Relaxed structures: Pm-3m VTc(111) on Fm-3m HfO2(111)

3 cells of VTc(111) on 4 of HfO2(111), with [11-2] along [10-1]; the film is strained by −3.1% and −3.1% in the plane and +3.4% along its normal. The learned potential PET-MAD placed the film on the substrate, for up to three pairs of terminations. DFT then relaxed up to 6 Å on each side of the interface, with the rest of the substrate held and the rest of the film rigid, and the same atoms of each slab alone.

The interface (28 Hf, 56 O, 21 Tc and 21 V atoms), relaxed in r2SCAN+rVV10:
126
Lattice="7.1247 0 0 -3.5624 6.1702 0 0 0 46.08" pbc="T T F"
O 0.002 2.056 7.005
O 3.564 2.056 7.005
O -1.779 5.141 7.005
O 1.783 5.141 7.005
Hf 1.778 3.079 7.803
Hf 5.341 3.079 7.803
Hf -0.003 6.164 7.803
Hf 3.559 6.164 7.803
O 1.782 1.027 8.535
O 5.344 1.027 8.535
O 0.001 4.112 8.535
O 3.563 4.112 8.535
O 1.781 3.083 9.937
O 5.344 3.083 9.937
O 0 6.168 9.937
O 3.562 6.168 9.937
Hf 1.775 1.026 10.679
Hf 5.337 1.026 10.679
Hf -0.006 4.111 10.679
Hf 3.556 4.111 10.679
O 0 2.055 11.407
O 3.562 2.055 11.407
O -1.782 5.14 11.407
O 1.781 5.14 11.407
O 1.781 1.028 12.874
O 5.343 1.028 12.874
O 0 4.114 12.874
O 3.562 4.114 12.874
Hf 0 2.057 13.601
Hf 3.562 2.057 13.601
Hf -1.781 5.142 13.601
Hf 1.781 5.142 13.601
O 0 0 14.329
O 3.562 0 14.329
O -1.781 3.085 14.329
O 1.781 3.085 14.329
O 0 2.057 15.783
O 3.562 2.057 15.783
O -1.781 5.142 15.783
O 1.781 5.142 15.783
Hf 0 0 16.51
Hf 3.562 0 16.51
Hf -1.781 3.085 16.51
Hf 1.781 3.085 16.51
O 1.781 1.028 17.237
O 5.343 1.028 17.237
O 0 4.114 17.237
O 3.562 4.114 17.237
O 0 0 18.692
O 3.562 0 18.692
O -1.781 3.085 18.692
O 1.781 3.085 18.692
Hf 1.781 1.028 19.419
Hf 5.343 1.028 19.419
Hf 0 4.114 19.419
Hf 3.562 4.114 19.419
O 0 2.057 20.146
O 3.562 2.057 20.146
O -1.781 5.142 20.146
O 1.781 5.142 20.146
O 3.508 4.09 21.54
O 1.737 1.129 21.621
O 0.073 4.028 21.625
O 5.397 1.048 21.673
Hf 0.001 2.057 22.309
Hf -1.781 5.129 22.308
Hf 3.582 2.061 22.383
Hf 1.78 5.145 22.364
O -0.069 6.136 22.912
O 5.271 3.194 23.066
O 3.621 6.056 23.069
O 1.93 3.155 23.269
O -0.087 2.023 24.376
O 3.847 1.835 24.594
O -1.732 5.152 24.595
O 1.698 5.427 24.584
Hf 3.562 6.152 25.171
Hf -1.705 3.061 25.269
Hf 1.731 3.115 25.348
Hf -0.141 6.158 25.324
O 3.525 4.06 25.775
O 1.685 1.156 25.928
O 0.062 4.036 26.017
O 5.978 1.253 26.477
Tc 3.816 3.531 27.745
Tc 0.593 1.232 27.83
Tc 0.456 5.195 27.856
V 5.203 1.262 28.335
V 1.686 3.195 28.738
V -1.877 5.359 28.653
Tc 2.916 1.232 29.492
Tc -0.762 3.224 29.501
Tc 2.824 5.414 29.53
V 0.429 1.216 30.394
V 4.064 3.265 30.405
V 0.497 5.361 30.378
Tc 5.215 1.23 31.307
Tc 1.658 3.278 31.305
Tc -1.898 5.344 31.287
V 2.842 1.22 32.154
V -0.707 3.292 32.155
V 2.854 5.332 32.155
Tc 0.474 1.222 33.068
Tc 4.035 3.285 33.066
Tc 0.471 5.338 33.064
V 5.221 1.225 33.973
V 1.659 3.282 33.973
V -1.903 5.339 33.973
Tc 2.847 1.225 34.865
Tc -0.716 3.281 34.865
Tc 2.847 5.338 34.865
V 0.471 1.225 35.705
V 4.033 3.282 35.705
V 0.471 5.339 35.705
Tc 5.222 1.224 36.635
Tc 1.66 3.281 36.635
Tc -1.902 5.338 36.635
V 2.849 1.226 37.566
V -0.713 3.283 37.566
V 2.849 5.34 37.566
Tc 0.473 1.224 38.331
Tc 4.035 3.28 38.331
Tc 0.473 5.337 38.331
V 5.224 1.226 39.099
V 1.661 3.282 39.099
V -1.901 5.339 39.099

The strained slab of Pm-3m VTc(111) alone (21 Tc and 21 V atoms), relaxed in r2SCAN+rVV10:
42
Lattice="7.1247 0 0 -3.5624 6.1702 0 0 0 25.6" pbc="T T F"
Tc 0.492 1.148 7.173
Tc 4.054 3.205 7.173
Tc 0.492 5.262 7.173
V 5.242 1.149 7.936
V 1.68 3.206 7.936
V -1.883 5.263 7.936
Tc 2.868 1.15 8.774
Tc -0.695 3.206 8.774
Tc 2.867 5.263 8.774
V 0.492 1.149 9.611
V 4.054 3.205 9.611
V 0.492 5.262 9.611
Tc 5.242 1.149 10.548
Tc 1.679 3.205 10.548
Tc -1.883 5.262 10.548
V 2.866 1.147 11.433
V -0.696 3.204 11.433
V 2.866 5.261 11.433
Tc 0.49 1.146 12.336
Tc 4.053 3.203 12.336
Tc 0.49 5.259 12.336
V 5.24 1.146 13.251
V 1.677 3.203 13.251
V -1.885 5.26 13.251
Tc 2.865 1.145 14.143
Tc -0.697 3.202 14.143
Tc 2.865 5.259 14.143
V 0.489 1.146 14.983
V 4.052 3.203 14.983
V 0.489 5.259 14.983
Tc 5.241 1.145 15.912
Tc 1.678 3.202 15.912
Tc -1.884 5.259 15.912
V 2.867 1.147 16.844
V -0.695 3.204 16.844
V 2.867 5.26 16.844
Tc 0.492 1.144 17.608
Tc 4.054 3.201 17.608
Tc 0.492 5.258 17.608
V 5.242 1.146 18.376
V 1.68 3.203 18.376
V -1.882 5.26 18.376

The interface (28 Hf, 56 O, 21 Tc and 21 V atoms), relaxed in r2SCAN+rVV10:
126
Lattice="7.1247 0 0 -3.5624 6.1702 0 0 0 46.08" pbc="T T F"
O 0.002 2.056 6.995
O 3.564 2.056 6.995
O -1.779 5.141 6.995
O 1.783 5.141 6.995
Hf 1.778 3.079 7.793
Hf 5.341 3.079 7.793
Hf -0.003 6.164 7.793
Hf 3.559 6.164 7.793
O 1.782 1.027 8.526
O 5.344 1.027 8.526
O 0.001 4.112 8.526
O 3.563 4.112 8.526
O 1.781 3.083 9.927
O 5.344 3.083 9.927
O 0 6.168 9.927
O 3.562 6.168 9.927
Hf 1.775 1.026 10.669
Hf 5.337 1.026 10.669
Hf -0.006 4.111 10.669
Hf 3.556 4.111 10.669
O 0 2.055 11.397
O 3.562 2.055 11.397
O -1.782 5.14 11.397
O 1.781 5.14 11.397
O 1.781 1.028 12.865
O 5.343 1.028 12.865
O 0 4.114 12.865
O 3.562 4.114 12.865
Hf 0 2.057 13.592
Hf 3.562 2.057 13.592
Hf -1.781 5.142 13.592
Hf 1.781 5.142 13.592
O 0 0 14.319
O 3.562 0 14.319
O -1.781 3.085 14.319
O 1.781 3.085 14.319
O 0 2.057 15.773
O 3.562 2.057 15.773
O -1.781 5.142 15.773
O 1.781 5.142 15.773
Hf 0 0 16.5
Hf 3.562 0 16.5
Hf -1.781 3.085 16.5
Hf 1.781 3.085 16.5
O 1.781 1.028 17.228
O 5.343 1.028 17.228
O 0 4.114 17.228
O 3.562 4.114 17.228
O 0 0 18.682
O 3.562 0 18.682
O -1.781 3.085 18.682
O 1.781 3.085 18.682
Hf 1.781 1.028 19.409
Hf 5.343 1.028 19.409
Hf 0 4.114 19.409
Hf 3.562 4.114 19.409
O 0 2.057 20.136
O 3.562 2.057 20.136
O -1.781 5.142 20.136
O 1.781 5.142 20.136
O 3.525 4.157 21.529
O 1.655 1.109 21.585
O 5.521 1.016 21.672
O 0.069 3.959 21.681
Hf 0.026 2.028 22.343
Hf 3.526 2.019 22.281
Hf -1.739 5.12 22.339
Hf 1.78 5.136 22.352
O 3.534 0.014 22.516
O 5.146 3.099 23.058
O 1.942 3.116 23.231
O -3.332 6.044 23.3
O 1.593 5.537 24.4
O -0.055 2.156 24.536
O 3.571 1.725 24.574
O -1.151 4.883 24.552
Hf 5.15 3.087 25.094
Hf 6.877 0.032 25.327
Hf 1.839 2.72 25.261
O 3.433 4.139 25.682
Hf 0.082 6.007 25.699
O 1.643 0.726 25.954
O 5.423 1.263 26.148
O 0.843 4.134 26.475
V 1.83 0.24 27.83
V 2.312 4.171 27.793
V 5.559 1.906 27.906
Tc -0.296 4.167 28.43
Tc 3.241 2.098 28.674
Tc 6.806 0.009 28.755
V 0.861 2.132 29.531
V 4.517 4.128 29.488
V 0.831 6.167 29.483
Tc 2.064 0.024 30.422
Tc 5.631 2.096 30.439
Tc 2.048 4.139 30.398
V 3.251 2.094 31.325
V -0.317 4.15 31.306
V 6.81 0.018 31.358
Tc 4.438 0.028 32.195
Tc 0.881 2.086 32.198
Tc 4.432 4.141 32.2
V 2.07 0.027 33.088
V 5.626 2.093 33.086
V 2.056 4.139 33.091
Tc 6.813 0.029 34.004
Tc 3.251 2.086 34.004
Tc -0.312 4.142 34.004
V 4.438 0.028 34.887
V 0.876 2.085 34.887
V 4.438 4.142 34.887
Tc 2.064 0.028 35.768
Tc 5.626 2.085 35.768
Tc 2.064 4.142 35.768
V 6.814 0.028 36.675
V 3.252 2.085 36.675
V -0.311 4.142 36.675
Tc 4.44 0.028 37.54
Tc 0.877 2.084 37.54
Tc 4.44 4.141 37.54
V 2.065 0.027 38.374
V 5.627 2.083 38.374
V 2.065 4.14 38.374
Tc 6.816 0.023 39.142
Tc 3.253 2.079 39.142
Tc -0.309 4.136 39.142

The strained slab of Pm-3m VTc(111) alone (21 Tc and 21 V atoms), relaxed in r2SCAN+rVV10:
42
Lattice="7.1247 0 0 -3.5624 6.1702 0 0 0 25.6" pbc="T T F"
V 2.153 0.106 7.151
V 5.715 2.162 7.151
V 2.153 4.219 7.151
Tc 6.903 0.105 7.925
Tc 3.34 2.162 7.925
Tc -0.222 4.218 7.925
V 4.528 0.105 8.681
V 0.966 2.162 8.681
V 4.528 4.219 8.681
Tc 2.154 0.106 9.641
Tc 5.716 2.163 9.641
Tc 2.154 4.22 9.641
V 6.904 0.107 10.535
V 3.341 2.164 10.535
V -0.221 4.22 10.535
Tc 4.527 0.104 11.427
Tc 0.965 2.161 11.427
Tc 4.527 4.217 11.427
V 2.152 0.104 12.319
V 5.715 2.161 12.319
V 2.152 4.217 12.319
Tc 6.902 0.104 13.239
Tc 3.339 2.16 13.239
Tc -0.223 4.217 13.239
V 4.527 0.103 14.121
V 0.965 2.16 14.121
V 4.527 4.217 14.121
Tc 2.152 0.103 15.002
Tc 5.715 2.16 15.002
Tc 2.152 4.216 15.002
V 6.903 0.103 15.909
V 3.34 2.16 15.909
V -0.222 4.216 15.909
Tc 4.529 0.102 16.774
Tc 0.966 2.159 16.774
Tc 4.529 4.216 16.774
V 2.154 0.101 17.609
V 5.716 2.158 17.609
V 2.154 4.215 17.609
Tc 6.905 0.098 18.376
Tc 3.342 2.154 18.376
Tc -0.22 4.211 18.376
